Relaxed structures: P4/mmm TiAl(001) on I4/mcm Cr5B3(101)

4 cells of TiAl(001) on 1 of Cr5B3(101), with [010] along [010]; the film is strained by +0.0% and −3.7% in the plane and +2.1% along its normal. The learned potential PET-MAD placed the film on the substrate, for up to three pairs of terminations. DFT then relaxed up to 6 Å on each side of the interface, with the rest of the substrate held and the rest of the film rigid, and the same atoms of each slab alone.

The interface (12 Al, 15 B, 25 Cr and 12 Ti atoms), relaxed in r2SCAN+rVV10:
64
Lattice="5.4044 0 0 2.7022 5.6114 0 0 0 36" pbc="T T F"
Cr 1.744 2.648 6.579
B 6.05 4.439 6.669
Cr 4.582 2.998 7.281
Cr 2.654 4.586 7.276
Cr 3.656 0.844 7.46
B 4.728 5.104 7.552
Cr 0.922 1.318 8.089
B 2.731 2.587 8.46
Cr 6.327 3.935 8.767
B 4.79 0.117 9.036
Cr 3.66 4.347 9.446
Cr 2.707 0.416 9.56
Cr 4.491 2.138 9.734
B 0.648 0.727 10.143
Cr 1.778 2.539 10.46
B 5.405 3.88 10.779
Cr 7.186 5.211 11.095
B 3.34 1.401 11.396
Cr 1.776 0 11.837
Cr 5.404 1.708 11.956
Cr 3.629 3.415 12.075
B 2.064 2.015 12.515
Cr 6.334 3.827 12.83
B 2.705 5.164 13.157
Cr 3.623 0.883 13.453
B 4.767 2.701 13.755
Cr 0.922 1.306 14.191
Cr 2.702 3.006 14.339
Cr 4.476 4.696 14.463
B 6.044 3.318 14.898
Cr 7.192 5.08 15.213
B 2.668 0.841 15.456
Cr 4.476 2.206 15.793
B 3.353 3.985 16.243
Cr 1.796 2.596 16.579
Cr 0.889 0.39 16.752
Cr 5.415 4.284 16.779
Cr 3.628 0.807 17.323
B 7.499 4.611 17.382
B 5.451 2.115 17.733
Ti 3.672 3.386 18.486
Ti 1.989 0.79 19.061
Ti 6.415 3.637 19.133
Ti 4.818 0.618 19.297
Al 3.237 2.152 21.189
Al 3.289 4.827 21.221
Al 5.957 2.066 21.345
Al 5.946 5.03 21.355
Ti 1.906 3.519 23.319
Ti 1.901 0.71 23.381
Ti 4.604 0.728 23.356
Ti 4.595 3.53 23.354
Al 3.252 2.122 25.398
Al 5.954 2.122 25.398
Al 3.252 4.928 25.398
Al 5.954 4.928 25.398
Ti 1.901 0.719 27.474
Ti 4.603 0.719 27.474
Ti 1.901 3.524 27.474
Ti 4.603 3.524 27.474
Al 3.25 2.122 29.45
Al 5.952 2.122 29.45
Al 3.25 4.928 29.45
Al 5.952 4.928 29.45

The slab of I4/mcm Cr5B3(101) alone (15 B and 25 Cr atoms), relaxed in r2SCAN+rVV10:
40
Lattice="5.4044 0 0 2.7022 5.6114 0 0 0 24" pbc="T T F"
Cr 1.744 2.648 6.504
B 6.05 4.439 6.594
Cr 4.582 2.998 7.206
Cr 2.654 4.586 7.201
Cr 3.656 0.844 7.385
B 4.728 5.104 7.477
Cr 0.922 1.318 8.014
B 2.731 2.587 8.384
Cr 6.327 3.935 8.692
B 4.79 0.117 8.961
Cr 3.66 4.347 9.371
Cr 2.707 0.416 9.485
Cr 4.491 2.138 9.659
B 0.648 0.727 10.068
Cr 1.778 2.539 10.385
B 5.405 3.88 10.704
Cr 7.186 5.211 11.02
B 3.34 1.401 11.322
Cr 1.776 0 11.762
Cr 5.404 1.708 11.881
Cr 3.629 3.415 12
B 2.064 2.015 12.44
Cr 6.332 3.825 12.752
B 2.706 5.165 13.073
Cr 3.625 0.882 13.381
B 4.77 2.7 13.682
Cr 0.933 1.296 14.127
Cr 2.708 3.028 14.252
Cr 4.469 4.699 14.408
B 6.028 3.329 14.807
Cr 7.186 5.1 15.116
B 2.678 0.821 15.445
Cr 4.437 2.171 15.726
B 3.373 3.929 16.271
Cr 1.735 2.61 16.391
Cr 0.882 0.37 16.667
Cr 5.452 4.277 16.693
B 7.499 4.59 17.203
Cr 3.798 0.793 17.332
B 5.508 2.093 17.504

The strained slab of P4/mmm TiAl(001) alone (12 Al and 12 Ti atoms), relaxed in r2SCAN+rVV10:
24
Lattice="5.4044 0 0 2.7022 5.6114 0 0 0 24" pbc="T T F"
Ti 1.898 0.706 6.883
Ti 4.6 0.706 6.883
Ti 1.899 3.512 6.883
Ti 4.6 3.512 6.883
Al 3.249 2.109 8.872
Al 5.951 2.109 8.872
Al 3.249 4.915 8.872
Al 5.951 4.915 8.872
Ti 1.898 0.706 10.968
Ti 4.6 0.706 10.968
Ti 1.898 3.512 10.968
Ti 4.6 3.512 10.967
Al 3.249 2.109 13.009
Al 5.951 2.109 13.009
Al 3.249 4.915 13.009
Al 5.951 4.915 13.009
Ti 1.898 0.705 15.086
Ti 4.6 0.705 15.086
Ti 1.898 3.511 15.086
Ti 4.6 3.511 15.086
Al 3.247 2.109 17.061
Al 5.949 2.109 17.061
Al 3.247 4.915 17.061
Al 5.949 4.915 17.061

The interface (12 Al, 15 B, 25 Cr and 12 Ti atoms), relaxed in r2SCAN+rVV10:
64
Lattice="5.4044 0 0 2.7022 5.6114 0 0 0 36" pbc="T T F"
Cr 1 1.423 6.531
B 2.708 2.552 6.87
Cr 6.459 3.882 7.125
B 4.8 0.136 7.249
Cr 2.706 0.493 7.714
Cr 3.596 4.319 7.746
Cr 4.504 2.149 7.981
B 0.652 0.722 8.411
Cr 1.739 2.607 8.789
B 5.381 3.925 9.02
Cr 7.188 5.234 9.355
B 3.33 1.406 9.639
Cr 1.779 0.014 10.073
Cr 5.396 1.718 10.223
Cr 3.623 3.427 10.337
B 2.063 2.018 10.785
Cr 6.327 3.845 11.082
B 2.708 5.173 11.389
Cr 3.629 0.893 11.713
B 4.766 2.702 12.017
Cr 0.926 1.302 12.457
Cr 2.702 3.009 12.576
Cr 4.478 4.719 12.705
B 6.042 3.319 13.134
Cr 7.186 5.117 13.443
B 2.715 0.854 13.77
Cr 4.489 2.195 14.084
B 3.345 3.987 14.418
Cr 1.775 2.596 14.8
Cr 5.402 4.308 14.956
Cr 0.938 0.396 15.059
B 7.488 4.619 15.512
Cr 3.657 0.799 15.826
B 5.365 2.166 16.148
Cr 3.603 3.5 16.503
B 4.767 5.273 16.836
Cr 6.324 3.917 17.117
Cr 1.851 1.725 17.169
Cr 5.426 0.099 17.303
B 3.319 0.318 17.938
Ti 4.637 2.1 18.484
Ti 4.485 4.693 19.124
Ti 7.217 4.554 19.342
Ti 1.916 1.718 19.489
Al 3.231 3.173 21.346
Al 5.847 3.162 21.331
Al 3.175 0.319 21.404
Al 0.456 0.355 21.354
Ti 1.82 1.752 23.358
Ti 4.525 1.756 23.447
Ti 4.532 4.529 23.44
Ti 7.235 4.577 23.397
Al 0.476 0.349 25.461
Al 3.178 0.349 25.461
Al 3.178 3.154 25.461
Al 5.88 3.154 25.461
Ti 1.827 1.751 27.538
Ti 4.529 1.751 27.538
Ti 4.529 4.556 27.538
Ti 7.231 4.556 27.538
Al 0.474 0.349 29.513
Al 3.176 0.349 29.513
Al 3.176 3.155 29.513
Al 5.878 3.155 29.513

The slab of I4/mcm Cr5B3(101) alone (15 B and 25 Cr atoms), relaxed in r2SCAN+rVV10:
40
Lattice="5.4044 0 0 2.7022 5.6114 0 0 0 25.6" pbc="T T F"
Cr 1 1.423 7.162
B 2.708 2.552 7.501
Cr 6.459 3.882 7.756
B 4.8 0.136 7.88
Cr 2.706 0.493 8.345
Cr 3.596 4.319 8.377
Cr 4.504 2.149 8.612
B 0.652 0.722 9.042
Cr 1.739 2.607 9.421
B 5.381 3.925 9.652
Cr 7.188 5.234 9.986
B 3.33 1.406 10.271
Cr 1.779 0.014 10.704
Cr 5.396 1.718 10.854
Cr 3.623 3.427 10.968
B 2.063 2.018 11.417
Cr 6.327 3.845 11.713
B 2.708 5.173 12.02
Cr 3.629 0.893 12.344
B 4.766 2.702 12.649
Cr 0.926 1.302 13.089
Cr 2.702 3.009 13.208
Cr 4.479 4.719 13.331
B 6.038 3.321 13.776
Cr 7.193 5.104 14.086
B 2.707 0.846 14.384
Cr 4.481 2.19 14.703
B 3.353 3.985 15.047
Cr 1.786 2.572 15.437
Cr 5.413 4.316 15.613
Cr 0.939 0.396 15.715
B 7.518 4.61 16.173
Cr 3.629 0.807 16.438
B 5.405 2.161 16.75
Cr 3.608 3.426 17.076
Cr 6.314 3.919 17.678
B 4.616 5.185 17.706
Cr 1.956 1.738 17.799
Cr 5.286 0.258 17.899
B 3.261 0.207 18.478

The interface (12 Al, 15 B, 25 Cr and 12 Ti atoms), relaxed in r2SCAN+rVV10:
64
Lattice="5.4044 0 0 2.7022 5.6114 0 0 0 36" pbc="T T F"
B 2.807 2.636 6.516
Cr 6.502 3.908 6.68
B 4.785 0.117 6.858
Cr 2.762 0.441 7.328
Cr 3.599 4.357 7.364
Cr 4.438 2.131 7.619
B 0.666 0.782 7.788
Cr 1.755 2.588 8.303
B 5.391 3.92 8.573
Cr 7.186 5.237 8.932
B 3.324 1.398 9.218
Cr 1.754 0.026 9.614
Cr 5.407 1.706 9.765
Cr 3.623 3.433 9.896
B 2.062 2.021 10.334
Cr 6.326 3.844 10.629
B 2.707 5.176 10.947
Cr 3.626 0.896 11.273
B 4.766 2.702 11.571
Cr 0.926 1.302 12.011
Cr 2.702 3.009 12.13
Cr 4.478 4.716 12.249
B 6.042 3.315 12.691
Cr 7.182 5.116 12.999
B 2.71 0.85 13.332
Cr 4.482 2.187 13.627
B 3.342 3.989 13.949
Cr 1.779 2.591 14.363
Cr 5.398 4.308 14.506
Cr 0.94 0.383 14.625
B 7.481 4.619 15.059
Cr 3.623 0.79 15.386
B 5.434 2.122 15.632
Cr 3.601 3.492 16.028
B 4.77 5.29 16.405
Cr 6.312 3.88 16.643
Cr 5.428 0.055 16.865
Cr 1.837 1.686 16.995
B 3.387 0.229 17.545
Cr 4.494 2.161 17.554
Ti 4.5 4.587 18.609
Ti 7.253 4.143 18.854
Ti 5.872 1.518 19.32
Ti 3.088 1.487 19.434
Al 4.474 0.065 21.348
Al 4.466 2.975 21.311
Al 1.752 0.064 21.352
Al 1.757 2.907 21.399
Ti 3.115 1.499 23.39
Ti 5.816 1.496 23.411
Ti 3.118 4.311 23.416
Ti 5.814 4.302 23.409
Al 1.763 0.097 25.455
Al 4.465 0.097 25.455
Al 1.763 2.903 25.455
Al 4.466 2.903 25.455
Ti 3.114 1.499 27.532
Ti 5.816 1.499 27.532
Ti 3.114 4.305 27.532
Ti 5.816 4.305 27.532
Al 1.761 0.097 29.507
Al 4.463 0.097 29.507
Al 1.761 2.903 29.507
Al 4.463 2.903 29.507

The slab of I4/mcm Cr5B3(101) alone (15 B and 25 Cr atoms), relaxed in r2SCAN+rVV10:
40
Lattice="5.4044 0 0 2.7022 5.6114 0 0 0 24" pbc="T T F"
B 2.807 2.636 6.502
Cr 6.502 3.908 6.666
B 4.785 0.117 6.844
Cr 2.762 0.441 7.314
Cr 3.599 4.357 7.35
Cr 4.438 2.131 7.605
B 0.666 0.782 7.774
Cr 1.755 2.588 8.29
B 5.391 3.92 8.559
Cr 7.186 5.237 8.918
B 3.324 1.398 9.204
Cr 1.754 0.026 9.6
Cr 5.407 1.706 9.751
Cr 3.623 3.433 9.882
B 2.062 2.021 10.32
Cr 6.326 3.844 10.615
B 2.707 5.176 10.933
Cr 3.626 0.896 11.259
B 4.766 2.702 11.557
Cr 0.926 1.302 11.997
Cr 2.702 3.009 12.116
Cr 4.478 4.716 12.235
B 6.038 3.318 12.684
Cr 7.186 5.115 12.993
B 2.705 0.845 13.3
Cr 4.474 2.185 13.61
B 3.348 3.99 13.944
Cr 1.778 2.587 14.351
Cr 5.405 4.327 14.514
Cr 0.95 0.375 14.636
B 7.497 4.609 15.059
Cr 3.613 0.776 15.326
B 5.417 2.129 15.618
Cr 3.633 3.406 16.004
Cr 6.376 3.877 16.623
B 4.708 5.184 16.654
Cr 5.37 0.125 16.823
Cr 1.843 1.72 16.809
B 3.335 0.303 17.459
Cr 4.459 2.081 17.522
